Relaxed point defects in Nb3AsSe3 (P63/m)

Each is one defect in a periodic cell, named by the atoms that it adds and removes. Nearby atoms may have rearranged, and its site needn't be the most stable one. Unless it was free, the lattice is the bulk crystal's, which may come from another functional.

One Nb vacancy (As8Nb23Se24), relaxed in r2SCAN:
55
Lattice="-9.9648 0 0 4.9824 -8.6298 0 0 0 14.1727" pbc="T T T"
Se 1.721 -8.148 0.886
Se -3.008 -6.12 0.886
Nb 1.889 -5.376 0.886
Nb -1.238 -4.278 0.886
Se 1.144 -2.905 0.886
As -4.978 -2.827 0.886
As -0.033 -5.854 2.633
Se -6.164 -5.683 2.64
Nb -3.75 -4.362 2.649
Nb -6.904 -3.19 2.64
Se -6.738 -0.456 2.629
Se -1.941 -2.492 2.652
Nb -4.3 -1.038 2.687
Se 1.867 -8.155 4.434
Se -3.015 -6.153 4.412
Nb 1.914 -5.381 4.401
Nb -1.247 -4.261 4.416
As -4.979 -2.89 4.443
Se 1.167 -2.906 4.422
Nb -0.667 -7.611 4.47
Se -6.153 -5.701 6.187
As 0.006 -5.745 6.202
Nb -3.719 -4.386 6.207
Nb -6.922 -3.225 6.21
Se -1.961 -2.479 6.19
Nb -4.314 -1.024 6.192
Se -6.85 -0.478 6.214
Se 1.87 -8.169 7.972
Nb -0.664 -7.603 7.972
Se -3.021 -6.171 7.972
Nb 1.938 -5.399 7.972
Nb -1.277 -4.252 7.972
As -4.981 -2.877 7.972
Se 1.149 -2.929 7.972
As 0.006 -5.745 9.742
Nb -3.719 -4.386 9.737
Nb -6.922 -3.225 9.735
Se -6.85 -0.478 9.73
Se -6.153 -5.701 9.757
Se -1.961 -2.479 9.754
Nb -4.314 -1.024 9.753
Se 1.867 -8.155 11.51
Nb -0.667 -7.611 11.475
Se -3.015 -6.153 11.532
Nb 1.914 -5.381 11.543
Nb -1.247 -4.261 11.529
As -4.979 -2.89 11.501
Se 1.167 -2.906 11.522
As -0.033 -5.854 13.312
Se -6.164 -5.683 13.305
Nb -3.75 -4.362 13.295
Nb -6.904 -3.19 13.304
Se -1.941 -2.492 13.293
Nb -4.3 -1.038 13.258
Se -6.738 -0.456 13.315

One Se vacancy (As8Nb24Se23), relaxed in r2SCAN:
55
Lattice="-9.9648 0 0 4.9824 -8.6298 0 0 0 14.1727" pbc="T T T"
Se 1.877 -8.174 0.886
Nb -0.631 -7.648 0.886
Nb 1.927 -5.414 0.886
Nb -1.313 -4.215 0.886
Se 1.135 -2.966 0.886
As -4.981 -2.892 0.886
As -0.054 -5.766 2.625
Se -6.115 -5.695 2.621
Se -6.876 -0.441 2.645
Nb -3.694 -4.351 2.667
Nb -6.925 -3.223 2.655
Se -1.95 -2.432 2.664
Nb -4.325 -1.02 2.662
Se 1.874 -8.166 4.425
Nb -0.656 -7.619 4.432
Se -3.049 -6.175 4.375
Nb 1.943 -5.416 4.404
Nb -1.301 -4.252 4.415
As -4.965 -2.884 4.421
Se 1.151 -2.945 4.424
As -0.003 -5.756 6.191
Se -6.143 -5.712 6.191
Nb -3.699 -4.388 6.211
Nb -6.924 -3.241 6.196
Se -1.955 -2.47 6.201
Nb -4.305 -1.018 6.204
Se -6.845 -0.469 6.199
Se 1.878 -8.162 7.972
Nb -0.655 -7.614 7.972
Se -3.02 -6.185 7.972
Nb 1.941 -5.403 7.972
Nb -1.284 -4.257 7.972
As -4.979 -2.887 7.972
Se 1.158 -2.929 7.972
Nb -3.699 -4.388 9.733
Nb -6.924 -3.241 9.748
Se -1.955 -2.47 9.743
Nb -4.305 -1.018 9.74
Se -6.845 -0.469 9.746
As -0.003 -5.756 9.754
Se -6.143 -5.712 9.753
Se 1.874 -8.166 11.519
Nb -0.656 -7.619 11.512
Nb 1.943 -5.416 11.54
Nb -1.301 -4.252 11.529
As -4.965 -2.884 11.523
Se 1.151 -2.945 11.52
Se -3.049 -6.175 11.569
As -0.054 -5.766 13.319
Se -6.115 -5.695 13.323
Nb -3.694 -4.351 13.277
Nb -6.925 -3.223 13.289
Se -1.95 -2.432 13.28
Nb -4.325 -1.02 13.283
Se -6.876 -0.441 13.3
